Relaxed structures from a DFT study of the intrinsic stacking fault on (1 1 1) with displacement vector 1/6[1 1 -2] in fcc Ir

They can include metastable forms and reference structures, such as a clean host or a free molecule. Learned potentials proposed many of the starting structures, and made any amorphous part.

The faulted cell (Ir18), relaxed in r2SCAN:
18
Lattice="2.7188 0 0.0001 1.3594 2.3546 0.0002 -1.358 -0.782 39.9791" pbc="T T T"
Ir 0 0 0
Ir 1.359 0.784 2.22
Ir 2.719 1.569 4.443
Ir 0.001 -0.001 6.655
Ir 1.36 0.784 8.871
Ir 0 -0.001 11.119
Ir 1.359 0.784 13.334
Ir 2.719 1.57 15.546
Ir 0.001 0.002 17.77
Ir 1.361 0.788 19.99
Ir 2.721 1.574 22.209
Ir 0.002 0.005 24.433
Ir 1.363 0.791 26.645
Ir 2.722 1.576 28.86
Ir 1.362 0.791 31.108
Ir 2.721 1.576 33.324
Ir 0.003 0.007 35.536
Ir 1.362 0.791 37.759
